Relaxed structures: P63/mcm Sc5Si3(10-11) on I41md TaAs(101)

2 cells of Sc5Si3(10-11) on 7 of TaAs(101), with [1-210] along [1-3-1]; the film is strained by +2.9% and +0.5% in the plane and −0.6% along its normal. The learned potential PET-MAD placed the film on the substrate, for up to three pairs of terminations. DFT then relaxed up to 6 Å on each side of the interface, with the rest of the substrate held and the rest of the film rigid, and the same atoms of each slab alone.

The interface (56 As, 60 Sc, 36 Si and 56 Ta atoms), relaxed in r2SCAN+rVV10:
208
Lattice="-5.1562 -6.0829 0 13.7497 -12.1658 0 0 0 40.32" pbc="T T F"
As 6.853 -16.303 7.161
As 1.697 -10.22 7.161
As 5.134 -10.22 7.161
As 8.572 -10.22 7.161
As -3.459 -4.138 7.161
As -0.022 -4.138 7.161
As 3.415 -4.138 7.161
Ta 5.158 -12.326 8.461
Ta 8.596 -12.326 8.461
Ta 12.033 -12.326 8.461
Ta -3.435 -6.244 8.461
Ta 0.002 -6.244 8.461
Ta 3.439 -6.244 8.461
Ta 6.877 -6.244 8.461
Ta 8.592 -15.894 9.128
Ta -0.001 -9.811 9.128
Ta 3.436 -9.811 9.128
Ta 6.873 -9.811 9.128
Ta 10.311 -9.811 9.128
Ta -1.72 -3.728 9.128
Ta 1.717 -3.728 9.128
As 6.876 -13.938 9.644
As 10.314 -13.938 9.644
As -1.717 -7.855 9.644
As 1.72 -7.855 9.644
As 5.157 -7.855 9.644
As 8.595 -7.855 9.644
As 0.001 -1.772 9.644
As 1.718 -11.126 10.615
As 5.156 -11.126 10.615
As 8.593 -11.126 10.615
As 12.03 -11.126 10.615
As -3.438 -5.043 10.615
As -0.001 -5.043 10.615
As 3.437 -5.043 10.615
Ta 5.156 -13.519 11.637
Ta 8.593 -13.519 11.637
Ta 12.031 -13.519 11.637
Ta -3.438 -7.436 11.637
Ta 0 -7.436 11.637
Ta 3.437 -7.436 11.637
Ta 6.875 -7.436 11.637
Ta 8.594 -16.79 12.494
Ta 3.438 -10.707 12.494
Ta 6.876 -10.707 12.494
Ta 10.313 -10.707 12.494
Ta -1.718 -4.624 12.494
Ta 1.72 -4.624 12.494
Ta 5.157 -4.624 12.494
As 6.875 -14.918 13.023
As 10.312 -14.918 13.023
As -1.719 -8.835 13.023
As 1.719 -8.835 13.023
As 5.156 -8.835 13.023
As 8.594 -8.835 13.023
As 0 -2.752 13.023
As 1.719 -12.119 13.847
As 5.156 -12.119 13.847
As 8.594 -12.119 13.847
As 12.031 -12.119 13.847
As -3.437 -6.036 13.847
As 0 -6.036 13.847
As 3.437 -6.036 13.847
Ta 5.146 -14.499 14.938
Ta 3.451 -8.41 14.945
Ta -1.715 -2.332 14.949
Ta 8.579 -14.493 14.95
Ta 0.01 -8.402 14.953
Ta 6.876 -8.409 14.96
Ta 1.716 -2.32 14.962
Ta 8.603 -17.715 15.728
Ta -1.746 -5.535 15.741
Ta 3.445 -11.704 15.794
Ta 6.87 -11.684 15.761
Ta 10.324 -11.706 15.761
Ta 1.726 -5.553 15.761
Ta 5.172 -5.583 15.771
As 6.833 -15.902 16.334
As 8.605 -9.832 16.348
As 10.289 -15.832 16.404
As 1.745 -9.796 16.375
As 5.158 -9.814 16.372
As -0.003 -3.698 16.413
As 3.456 -3.681 16.39
As 5.189 -13.151 17.147
As 8.573 -13.071 17.111
As 12.139 -13.093 17.095
As -3.486 -6.96 17.104
As -0.057 -6.961 17.094
As 3.458 -7.01 17.109
As 6.866 -7.045 17.184
Ta 8.418 -15.345 18.269
Ta 6.92 -9.433 18.292
Ta 10.314 -9.428 18.338
Ta 0.109 -9.273 18.314
Ta 1.703 -3.156 18.322
Ta 3.481 -9.312 18.363
Ta -1.769 -3.207 18.418
Ta 10.424 -12.618 18.843
Ta 1.669 -6.478 18.829
Ta -1.821 -6.17 18.819
Ta 3.493 -12.798 19.035
Ta 6.922 -12.844 19.077
Ta 5.104 -6.684 19.064
Ta 0.041 -0.491 19.087
As 5.19 -10.989 19.532
As 3.437 -4.692 19.494
As 1.801 -10.964 19.588
As 8.667 -11.042 19.695
As -3.732 -4.504 19.768
As 12.033 -10.807 19.917
As 0.081 -4.589 19.873
Si 5.575 -8.855 20.503
Si 1.881 -8.33 20.515
Si 12.008 -13.795 20.571
Sc 9.368 -14.229 20.884
Si -3.109 -7.028 20.941
Sc 8.37 -8.877 20.961
Sc -0.432 -7.086 20.986
Sc 0.033 -10.316 21.308
Sc 6.435 -14.725 21.455
Sc 6.745 -6.74 21.754
Sc 2.342 -5.625 21.777
Sc -2.139 -4.322 21.795
Sc 4.664 -11.893 22.01
Sc 0.372 -2.682 22.022
Si 7.496 -12.352 22.078
Sc 8.429 -17.586 22.276
Si 3.147 -2.906 22.35
Sc 10.071 -11.346 22.396
Sc 4.012 -8.452 22.703
Si 11.55 -13.884 22.867
Si 2.304 -10.656 23.065
Sc 0.74 -8.152 23.233
Si 9.476 -8.537 23.307
Si -0.06 -5.458 23.295
Sc 7.08 -9.908 23.802
Sc 9.167 -14.52 23.883
Sc -2.383 -6.794 23.893
Sc 5.05 -5.417 24.078
Si 6.844 -15.887 24.164
Sc 6.149 -12.985 24.519
Si 2.761 -6.788 24.479
Sc 1.88 -3.898 24.535
Si 4.59 -10.598 24.725
Si 0.327 -1.485 24.785
Sc 2.869 -12.896 24.875
Sc -1.431 -3.7 24.89
Sc 11.514 -12.393 25.174
Si 8.692 -12.072 25.265
Sc 2.06 -9.405 25.401
Si -0.759 -9.046 25.405
Sc 5.144 -8.138 25.949
Sc -4.309 -5.096 25.949
Sc 9.777 -9.65 26.025
Sc 0.324 -6.608 26.025
Si 10.469 -14.789 26.603
Si 6.172 -5.665 26.603
Sc 7.65 -14.39 26.721
Sc 3.353 -5.265 26.721
Si 5.047 -13.221 27.079
Sc 6.926 -11.012 27.087
Sc -2.527 -7.97 27.087
Si 0.75 -4.096 27.079
Sc 3.549 -10.761 27.457
Sc -0.748 -1.637 27.457
Si 12.213 -11.012 27.558
Si 2.76 -7.97 27.558
Sc 9.967 -12.414 28.173
Sc 0.514 -9.373 28.173
Sc 7.847 -7.941 28.169
Sc -1.606 -4.9 28.169
Si 5.622 -9.369 28.821
Si -3.831 -6.328 28.821
Sc 9.147 -15.714 28.866
Sc 4.85 -6.59 28.866
Sc 5.752 -15.399 29.258
Si 7.618 -13.23 29.295
Sc 1.455 -6.274 29.258
Si 3.321 -4.106 29.295
Sc 5.028 -12.087 29.632
Sc 0.732 -2.963 29.632
Si 2.194 -11.664 29.788
Si -2.103 -2.54 29.788
Sc 12.676 -12.2 30.336
Sc 8.025 -10.729 30.305
Sc 3.223 -9.158 30.336
Sc -1.428 -7.687 30.305
Si 9.125 -8.283 31.175
Sc 6.204 -7.865 31.177
Si -0.328 -5.242 31.175
Sc -3.249 -4.824 31.177
Sc 9.713 -13.575 31.34
Sc 0.26 -10.534 31.34
Si 7.894 -15.759 31.364
Si 3.597 -6.634 31.364
Si 5.599 -10.555 31.872
Si 1.302 -1.431 31.872
Sc 6.56 -13.268 31.97
Sc 2.263 -4.144 31.97
Sc 10.656 -10.488 32.263
Sc 1.203 -7.446 32.263
Sc 3.338 -11.905 32.364
Sc -0.958 -2.78 32.364
Si 8.64 -11.917 33.081
Si -0.813 -8.875 33.081
Sc 7.691 -9.524 33.247
Sc -1.762 -6.482 33.247

The strained slab of P63/mcm Sc5Si3(10-11) alone (60 Sc and 36 Si atoms), relaxed in r2SCAN+rVV10:
96
Lattice="-5.1562 -6.0829 0 13.7497 -12.1658 0 0 0 25.92" pbc="T T F"
Si 11.012 -10.946 6.628
Si 1.559 -7.904 6.628
Sc 9.769 -13.288 6.886
Sc 0.315 -10.247 6.886
Sc 8.462 -10.072 6.885
Sc -0.991 -7.03 6.885
Si 5.898 -9.489 7.156
Si -3.555 -6.448 7.156
Sc 6.621 -14.796 7.795
Sc 2.325 -5.671 7.795
Sc 6.814 -7.21 8.033
Sc -2.638 -4.168 8.033
Sc 4.804 -11.694 8.243
Sc 0.507 -2.569 8.243
Si 7.658 -12.328 8.302
Si 3.361 -3.203 8.302
Sc 8.13 -17.63 8.524
Sc 3.833 -8.506 8.524
Si 11.626 -13.797 8.827
Si 2.173 -10.756 8.827
Si 9.228 -8.306 8.987
Si -0.225 -5.264 8.987
Sc 10.08 -11.16 9.163
Sc 0.627 -8.119 9.163
Sc 7.049 -9.865 9.846
Sc -2.404 -6.824 9.846
Sc 9.233 -14.486 9.88
Sc 4.936 -5.362 9.88
Si 7.026 -15.93 10.47
Si 2.729 -6.805 10.47
Sc 6.16 -13.113 10.557
Sc 1.863 -3.989 10.557
Si 4.701 -10.667 10.924
Si 0.404 -1.543 10.923
Sc 2.851 -12.837 10.966
Sc -1.445 -3.712 10.966
Sc 11.575 -12.517 11.321
Sc 2.123 -9.476 11.321
Si 8.729 -12.118 11.437
Si -0.724 -9.077 11.437
Sc 5.147 -8.142 11.999
Sc -4.306 -5.101 11.999
Sc 9.78 -9.654 12.074
Sc 0.327 -6.612 12.074
Si 10.471 -14.793 12.653
Si 6.175 -5.669 12.653
Sc 7.653 -14.394 12.771
Sc 3.356 -5.27 12.771
Si 5.049 -13.225 13.129
Sc 6.929 -11.016 13.137
Sc -2.524 -7.975 13.137
Si 0.753 -4.101 13.129
Sc 3.552 -10.765 13.507
Sc -0.745 -1.641 13.507
Si 12.216 -11.016 13.608
Si 2.763 -7.975 13.608
Sc 9.97 -12.418 14.223
Sc 0.517 -9.377 14.223
Sc 7.85 -7.946 14.219
Sc -1.603 -4.904 14.219
Sc 9.15 -15.718 14.916
Si 5.625 -9.374 14.871
Sc 4.853 -6.594 14.916
Si -3.828 -6.332 14.871
Sc 5.755 -15.403 15.307
Si 7.621 -13.234 15.345
Sc 1.458 -6.279 15.307
Si 3.324 -4.11 15.345
Sc 5.031 -12.092 15.682
Sc 0.734 -2.967 15.682
Si 2.197 -11.668 15.838
Si -2.1 -2.544 15.838
Sc 12.679 -12.204 16.385
Sc 8.028 -10.733 16.355
Sc 3.226 -9.162 16.385
Sc -1.425 -7.692 16.355
Si 9.128 -8.287 17.225
Sc 6.207 -7.869 17.227
Si -0.325 -5.246 17.225
Sc -3.246 -4.828 17.227
Si 7.896 -15.763 17.413
Sc 9.716 -13.58 17.39
Sc 0.263 -10.538 17.39
Si 3.6 -6.639 17.413
Si 5.602 -10.559 17.922
Si 1.305 -1.435 17.922
Sc 6.563 -13.273 18.019
Sc 2.266 -4.148 18.019
Sc 10.659 -10.492 18.312
Sc 1.206 -7.45 18.312
Sc 3.341 -11.909 18.413
Sc -0.956 -2.785 18.413
Si 8.642 -11.921 19.13
Si -0.811 -8.879 19.13
Sc 7.693 -9.528 19.297
Sc -1.759 -6.487 19.297

The interface (56 As, 60 Sc, 36 Si and 56 Ta atoms), relaxed in r2SCAN+rVV10:
208
Lattice="-5.1562 -6.0829 0 13.7497 -12.1658 0 0 0 40.32" pbc="T T F"
As 6.853 -16.303 7.104
As 1.697 -10.22 7.104
As 5.134 -10.22 7.104
As 8.572 -10.22 7.104
As -3.459 -4.138 7.104
As -0.022 -4.138 7.104
As 3.415 -4.138 7.104
Ta 5.158 -12.326 8.404
Ta 8.596 -12.326 8.404
Ta 12.033 -12.326 8.404
Ta -3.435 -6.244 8.404
Ta 0.002 -6.244 8.404
Ta 3.439 -6.244 8.404
Ta 6.877 -6.244 8.404
Ta 8.592 -15.894 9.071
Ta -0.001 -9.811 9.071
Ta 3.436 -9.811 9.071
Ta 6.873 -9.811 9.071
Ta 10.311 -9.811 9.071
Ta -1.72 -3.728 9.071
Ta 1.717 -3.728 9.071
As 6.876 -13.938 9.587
As 10.314 -13.938 9.587
As -1.717 -7.855 9.587
As 1.72 -7.855 9.587
As 5.157 -7.855 9.587
As 8.595 -7.855 9.587
As 0.001 -1.772 9.587
As 1.718 -11.126 10.558
As 5.156 -11.126 10.558
As 8.593 -11.126 10.558
As 12.03 -11.126 10.558
As -3.438 -5.043 10.558
As -0.001 -5.043 10.558
As 3.437 -5.043 10.558
Ta 5.156 -13.519 11.58
Ta 8.593 -13.519 11.58
Ta 12.031 -13.519 11.58
Ta -3.438 -7.436 11.58
Ta 0 -7.436 11.58
Ta 3.437 -7.436 11.58
Ta 6.875 -7.436 11.58
Ta 8.594 -16.79 12.437
Ta 3.438 -10.707 12.437
Ta 6.876 -10.707 12.437
Ta 10.313 -10.707 12.437
Ta -1.718 -4.624 12.437
Ta 1.72 -4.624 12.437
Ta 5.157 -4.624 12.437
As 6.875 -14.918 12.966
As 10.312 -14.918 12.966
As -1.719 -8.835 12.966
As 1.719 -8.835 12.966
As 5.156 -8.835 12.966
As 8.594 -8.835 12.966
As 0 -2.752 12.966
As 1.719 -12.119 13.79
As 5.156 -12.119 13.79
As 8.594 -12.119 13.79
As 12.031 -12.119 13.79
As -3.437 -6.036 13.79
As 0 -6.036 13.79
As 3.437 -6.036 13.79
Ta 5.168 -14.491 14.861
Ta 8.585 -14.476 14.891
Ta -0.01 -8.418 14.907
Ta 3.446 -8.416 14.893
Ta 6.868 -8.395 14.897
Ta -1.722 -2.322 14.897
Ta 1.722 -2.319 14.919
Ta 8.576 -17.804 15.718
Ta 3.469 -11.664 15.709
Ta 6.901 -11.654 15.684
Ta 10.313 -11.682 15.718
Ta -1.751 -5.646 15.721
Ta 1.714 -5.647 15.735
Ta 5.176 -5.571 15.692
As 10.27 -15.922 16.223
As -0.006 -3.762 16.227
As 6.877 -15.901 16.254
As 1.734 -9.798 16.308
As 5.177 -9.772 16.334
As 8.599 -9.789 16.25
As 3.43 -3.739 16.315
As 5.282 -13.117 17.02
As 12.007 -13.111 17.134
As 8.602 -13.047 17.1
As -0.098 -7.073 17.137
As 3.525 -7.012 17.051
As 6.889 -6.949 17.057
As -3.5 -7.021 17.198
Ta 8.583 -15.393 18.141
Ta -1.778 -3.338 18.053
Ta 10.28 -9.37 18.162
Ta 6.996 -9.234 18.223
Ta 1.668 -3.333 18.214
Ta 0.044 -9.389 18.256
Ta 3.359 -9.298 18.314
Ta 3.59 -12.554 18.751
Ta 1.82 -6.731 18.85
Ta 6.89 -12.671 19.014
Ta 10.261 -12.704 19.018
Ta 5.198 -6.739 19.005
Ta -0.112 -0.62 19.133
Ta -1.858 -6.784 19.218
As -0.039 -4.975 19.27
As 5.243 -10.622 19.375
As 12.024 -10.767 19.454
As 3.493 -4.691 19.571
As -3.502 -4.581 19.588
As 8.628 -10.726 19.721
As 1.726 -10.867 19.773
Si 1.361 -2.294 20.63
Si 3.269 -7.787 20.848
Sc -1.279 -3.35 20.827
Sc 5.747 -14.807 21
Si 4.992 -12.224 21.034
Sc 7.504 -7.104 21.103
Sc 9.247 -14.725 21.331
Sc 1.592 -5.286 21.306
Sc 5.516 -9.241 21.573
Si 7.483 -16.873 21.746
Sc 4.917 -5.363 21.708
Sc -3.703 -5.924 21.861
Si -0.992 -6 22.071
Sc 7.592 -11.95 22.247
Si 8.37 -9.348 22.254
Sc 2.484 -10.076 22.498
Sc -1.846 -8.579 22.572
Sc 11.89 -13.126 22.717
Si -2.675 -3.479 23.259
Sc 0.27 -3.793 23.409
Si 7.079 -14.357 23.532
Sc 4.508 -13.182 23.45
Si 6.658 -6.358 23.523
Si 2.777 -5.066 23.73
Sc 10.273 -10.386 23.792
Sc 0.783 -7.212 23.814
Sc 4.149 -7.596 23.919
Sc 8.601 -16.714 24.124
Si 4.944 -10.355 24.103
Si 0.71 -1.179 24.22
Sc 9.368 -13.467 24.792
Sc -0.041 -10.348 24.813
Sc 7.207 -8.917 24.762
Sc -2.189 -5.865 24.823
Si 11.62 -12.022 25.449
Si 2.212 -8.935 25.412
Sc 3.036 -11.716 25.598
Sc -1.322 -2.642 25.559
Sc 6.338 -11.998 25.864
Si 0.19 -5.089 25.906
Sc 2.062 -2.876 25.91
Si 4.447 -14.234 25.96
Sc 7.074 -15.381 26.271
Sc 2.778 -6.256 26.271
Si 9.892 -15.779 26.395
Si 5.595 -6.655 26.395
Sc 9.197 -10.64 26.97
Sc 4.564 -9.128 27.046
Sc -0.256 -7.598 26.97
Sc -4.889 -6.087 27.046
Si 8.169 -13.113 27.624
Si 3.873 -3.989 27.624
Sc 10.988 -13.512 27.742
Sc 1.535 -10.471 27.742
Si 4.138 -11.64 28.1
Sc 7.415 -7.766 28.108
Sc -2.038 -4.724 28.108
Si -0.159 -2.515 28.1
Sc 5.637 -14.105 28.458
Sc 1.34 -4.981 28.458
Si 11.577 -10.803 28.59
Si 2.124 -7.762 28.59
Sc 8.675 -15.48 29.199
Sc 6.488 -10.84 29.216
Sc -2.965 -7.799 29.216
Sc 4.378 -6.355 29.199
Si 8.717 -9.423 29.833
Si -0.736 -6.382 29.833
Sc 9.487 -12.176 29.904
Sc 0.034 -9.135 29.904
Si 11.006 -14.673 30.32
Sc 12.887 -12.458 30.344
Si 1.553 -11.631 30.32
Sc 3.434 -9.417 30.344
Sc 4.122 -12.797 30.598
Sc -0.175 -3.673 30.598
Si 6.991 -13.225 30.785
Si 2.694 -4.1 30.785
Sc 6.366 -8.093 31.328
Sc -3.087 -5.052 31.328
Sc 5.948 -15.709 31.41
Sc 1.651 -6.585 31.41
Si 5.303 -10.602 31.983
Si 1.006 -1.477 31.983
Sc 8.933 -14.264 32.289
Sc 8.118 -10.782 32.263
Sc -1.335 -7.741 32.263
Sc 4.636 -5.139 32.289
Si 10.606 -12.155 32.447
Si 1.153 -9.114 32.447
Sc 2.753 -11.38 32.827
Sc -1.544 -2.256 32.827
Si 8.644 -8.054 32.939
Si -0.809 -5.013 32.939
Sc 5.778 -12.945 33.291
Sc 1.481 -3.82 33.291

The strained slab of P63/mcm Sc5Si3(10-11) alone (60 Sc and 36 Si atoms), relaxed in r2SCAN+rVV10:
96
Lattice="-5.1562 -6.0829 0 13.7497 -12.1658 0 0 0 25.6" pbc="T T F"
Sc 2.884 -12.985 6.471
Sc -1.413 -3.86 6.471
Sc 5.842 -14.545 6.916
Si 5.16 -11.774 6.865
Sc 1.545 -5.42 6.916
Si 0.864 -2.649 6.865
Si 7.498 -16.751 7.361
Si 3.201 -7.626 7.361
Sc 9.171 -14.622 7.517
Sc 5.665 -9.034 7.528
Sc -3.787 -5.993 7.528
Sc 4.874 -5.497 7.517
Si 8.491 -9.194 7.785
Si -0.962 -6.153 7.785
Sc 12.157 -13.21 8.384
Sc 2.704 -10.168 8.384
Sc 7.422 -11.701 8.504
Sc -2.031 -8.66 8.504
Si 6.829 -6.594 8.996
Si -2.624 -3.552 8.996
Sc 4.547 -13.126 9.23
Sc 0.25 -4.002 9.23
Si 7.087 -14.307 9.427
Sc 10.358 -10.413 9.443
Sc 0.905 -7.371 9.443
Si 2.79 -5.183 9.427
Sc 8.629 -16.768 9.889
Si 5.081 -10.39 9.935
Sc 4.332 -7.644 9.889
Si 0.784 -1.266 9.935
Sc 9.417 -13.444 10.578
Sc -0.036 -10.402 10.578
Sc 7.299 -8.944 10.574
Sc -2.154 -5.902 10.574
Si 11.667 -12.021 11.215
Si 2.214 -8.979 11.215
Sc 3.001 -11.775 11.325
Sc -1.295 -2.65 11.325
Si 4.491 -14.235 11.744
Sc 6.377 -12.014 11.713
Si 0.195 -5.111 11.744
Sc 2.08 -2.89 11.713
Sc 7.104 -15.413 12.054
Sc 2.807 -6.288 12.054
Si 9.921 -15.811 12.178
Si 5.625 -6.686 12.178
Sc 9.226 -10.671 12.754
Sc 4.593 -9.16 12.829
Sc -0.227 -7.63 12.754
Sc -4.86 -6.118 12.829
Si 8.199 -13.145 13.408
Si 3.902 -4.02 13.408
Sc 11.018 -13.544 13.526
Sc 1.565 -10.502 13.526
Si 4.168 -11.671 13.884
Sc 7.445 -7.798 13.891
Sc -2.008 -4.756 13.891
Si -0.129 -2.547 13.884
Sc 5.666 -14.137 14.241
Sc 1.369 -5.012 14.241
Si 11.607 -10.835 14.374
Si 2.154 -7.793 14.374
Sc 8.704 -15.511 14.983
Sc 6.517 -10.872 15
Sc -2.936 -7.831 15
Sc 4.407 -6.387 14.983
Si 8.746 -9.455 15.617
Si -0.706 -6.413 15.617
Sc 9.516 -12.208 15.687
Sc 0.063 -9.166 15.687
Si 11.035 -14.704 16.104
Sc 12.917 -12.49 16.128
Si 1.582 -11.663 16.104
Sc 3.464 -9.448 16.128
Sc 4.152 -12.829 16.381
Sc -0.145 -3.704 16.381
Si 7.021 -13.256 16.568
Si 2.724 -4.132 16.568
Sc 6.395 -8.125 17.112
Sc -3.058 -5.083 17.112
Sc 5.978 -15.741 17.193
Sc 1.681 -6.616 17.193
Si 5.333 -10.633 17.766
Si 1.036 -1.509 17.766
Sc 8.147 -10.814 18.046
Sc -1.306 -7.772 18.046
Sc 8.963 -14.295 18.073
Sc 4.666 -5.171 18.073
Si 10.636 -12.187 18.23
Si 1.183 -9.146 18.23
Sc 2.782 -11.412 18.61
Sc -1.515 -2.287 18.61
Si 8.673 -8.086 18.723
Si -0.78 -5.045 18.723
Sc 5.807 -12.976 19.075
Sc 1.511 -3.852 19.075

The interface (56 As, 60 Sc, 36 Si and 56 Ta atoms), relaxed in r2SCAN+rVV10:
208
Lattice="-5.1562 -6.0829 0 13.7497 -12.1658 0 0 0 40.32" pbc="T T F"
Ta 1.717 -12.031 7.381
Ta 5.154 -12.031 7.381
Ta 8.591 -12.031 7.381
Ta 12.029 -12.031 7.381
Ta -3.44 -5.949 7.381
Ta -0.002 -5.949 7.381
Ta 3.435 -5.949 7.381
Ta 8.594 -15.95 8.064
Ta 0 -9.868 8.064
Ta 3.437 -9.868 8.064
Ta 6.875 -9.868 8.064
Ta 10.312 -9.868 8.064
Ta -1.719 -3.785 8.064
Ta 1.719 -3.785 8.064
As 6.875 -13.871 8.355
As 10.312 -13.871 8.355
As -1.719 -7.788 8.355
As 1.719 -7.788 8.355
As 5.156 -7.788 8.355
As 8.594 -7.788 8.355
As 0 -1.706 8.355
As 1.72 -11.035 9.584
As 5.157 -11.035 9.584
As 8.595 -11.035 9.584
As 12.032 -11.035 9.584
As -3.437 -4.952 9.584
As 0.001 -4.952 9.584
As 3.438 -4.952 9.584
Ta 5.155 -13.478 10.432
Ta 8.593 -13.478 10.432
Ta 12.03 -13.478 10.432
Ta -3.438 -7.396 10.432
Ta -0.001 -7.396 10.432
Ta 3.437 -7.396 10.432
Ta 6.874 -7.396 10.432
Ta 8.595 -16.739 11.408
Ta 3.439 -10.656 11.408
Ta 6.876 -10.656 11.408
Ta 10.314 -10.656 11.408
Ta -1.717 -4.574 11.408
Ta 1.72 -4.574 11.408
Ta 5.157 -4.574 11.408
As 6.875 -14.83 11.862
As 10.312 -14.83 11.862
As -1.719 -8.748 11.862
As 1.719 -8.748 11.862
As 5.156 -8.747 11.862
As 8.594 -8.748 11.862
As 0 -2.664 11.862
As 1.719 -12.119 12.702
As 5.156 -12.119 12.702
As 8.594 -12.119 12.702
As 12.031 -12.119 12.702
As -3.437 -6.036 12.702
As 0 -6.036 12.702
As 3.437 -6.036 12.702
Ta 5.156 -14.48 13.798
Ta 8.594 -14.48 13.798
Ta 0 -8.397 13.798
Ta 3.437 -8.397 13.798
Ta 6.875 -8.397 13.798
Ta -1.719 -2.314 13.798
Ta 1.719 -2.314 13.798
Ta 8.609 -17.738 14.613
Ta 3.447 -11.674 14.624
Ta 6.871 -11.657 14.619
Ta 10.305 -11.671 14.628
Ta -1.716 -5.577 14.633
Ta 1.708 -5.585 14.627
Ta 5.147 -5.585 14.631
As 6.873 -15.88 15.203
As 10.312 -15.864 15.213
As 1.715 -9.803 15.167
As 5.158 -9.792 15.183
As 8.594 -9.793 15.2
As 0.008 -3.715 15.207
As 3.42 -3.711 15.202
As 12.066 -13.078 15.947
As 5.18 -13.068 15.989
As 8.536 -13.086 15.969
As -3.423 -7 15.984
As -0.008 -6.997 16.006
As 3.419 -6.976 15.985
As 6.878 -7.016 15.952
Ta 8.59 -15.407 17.15
Ta -0.008 -9.373 17.101
Ta 3.436 -9.332 17.057
Ta 6.871 -9.341 17.128
Ta 10.318 -9.304 17.137
Ta -1.696 -3.253 17.122
Ta 1.694 -3.254 17.165
Ta 10.304 -12.585 17.745
Ta 3.42 -12.691 17.849
Ta 5.201 -6.483 17.823
Ta 0.03 -0.364 17.84
Ta 1.705 -6.485 17.908
Ta -1.766 -6.431 17.886
Ta 6.879 -12.585 17.952
As 5.079 -10.752 18.526
As 1.774 -10.745 18.462
As 8.636 -10.755 18.561
As 11.977 -10.695 18.581
As 3.43 -4.651 18.591
As -3.44 -4.577 18.617
As 0.008 -4.665 18.719
As 11.959 -13.885 19.159
As -0.169 -7.881 19.201
As 3.568 -7.827 19.183
As 5.237 -13.965 19.348
As 6.809 -8.088 19.332
As 1.824 -1.867 19.349
As 8.636 -13.971 19.367
Si -0.001 -0.788 20.415
Sc 1.745 -8.931 20.513
Sc 10.529 -12.011 20.577
Sc -1.831 -3.774 20.618
Sc 8.543 -16.395 20.708
Sc 2.372 -12.106 20.657
Si 7.852 -11.274 20.797
Si 4.459 -10.331 20.794
Si -0.954 -8.96 21.242
Sc 8.952 -8.884 21.278
Sc 2.59 -4.908 21.251
Sc 4.851 -7.641 21.494
Sc -0.203 -6.276 21.463
Sc 6.968 -13.627 21.626
Si 5.467 -4.87 21.958
Si 10.091 -14.331 22.296
Sc -3.157 -7.589 22.28
Si 4.453 -12.427 22.483
Si 11.491 -10.233 22.577
Si 0.213 -3.674 22.565
Sc 12.51 -13.002 22.749
Sc 6.405 -10.362 22.714
Si 2.196 -7.317 22.8
Sc 2.956 -10.054 22.937
Sc 9.368 -11.82 23.501
Sc -2.166 -4.409 23.602
Sc -0.024 -8.716 23.736
Sc 7.308 -7.232 23.705
Sc 8.312 -15.167 24.159
Si 5.026 -8.65 24.228
Sc 4.144 -5.833 24.216
Si -4.405 -5.798 24.27
Sc 5.101 -14.755 24.548
Si 6.973 -12.583 24.558
Sc 0.889 -5.634 24.615
Si 2.637 -3.437 24.572
Si 10.873 -14.038 24.847
Sc 0.025 -2.335 25.005
Sc 4.365 -11.381 25.078
Si 1.54 -10.975 25.149
Sc 7.433 -10.083 25.69
Sc -2.02 -7.042 25.69
Sc 12.066 -11.595 25.765
Sc 2.613 -8.554 25.765
Si 8.46 -7.61 26.344
Si -0.993 -4.569 26.344
Sc 9.938 -16.335 26.462
Sc 5.641 -7.211 26.462
Si 7.335 -15.166 26.82
Sc 9.214 -12.957 26.828
Sc -0.239 -9.916 26.828
Si 3.038 -6.042 26.82
Sc 5.837 -12.706 27.198
Sc 1.541 -3.582 27.198
Si 5.049 -9.916 27.299
Si 0.752 -0.791 27.299
Sc 2.802 -11.318 27.914
Sc 10.136 -9.887 27.91
Sc 0.682 -6.845 27.91
Sc -1.494 -2.193 27.914
Si 7.911 -11.315 28.562
Sc 7.139 -8.535 28.607
Si -1.542 -8.273 28.562
Sc -2.314 -5.493 28.607
Sc 8.04 -17.344 28.998
Si 9.906 -15.175 29.036
Sc 3.744 -8.22 28.998
Si 5.61 -6.051 29.036
Sc 7.317 -14.033 29.373
Sc 3.02 -4.908 29.373
Si 4.482 -13.609 29.528
Si 0.185 -4.485 29.528
Sc 10.313 -12.674 30.046
Sc 0.86 -9.633 30.046
Sc 5.511 -11.104 30.076
Sc 1.215 -1.979 30.076
Si 11.414 -10.228 30.916
Sc 8.493 -9.81 30.918
Si 1.961 -7.187 30.916
Sc -0.96 -6.769 30.918
Sc 2.549 -12.479 31.081
Si 5.885 -8.58 31.104
Si -3.568 -5.538 31.104
Sc -1.748 -3.355 31.081
Si 7.888 -12.501 31.613
Si 3.591 -3.376 31.613
Sc 8.848 -15.214 31.71
Sc 4.551 -6.09 31.71
Sc 12.944 -12.433 32.003
Sc 3.491 -9.391 32.003
Sc 5.627 -13.85 32.104
Sc 1.33 -4.726 32.104
Si 10.928 -13.862 32.821
Si 1.475 -10.82 32.821
Sc 9.979 -11.469 32.988
Sc 0.526 -8.428 32.988
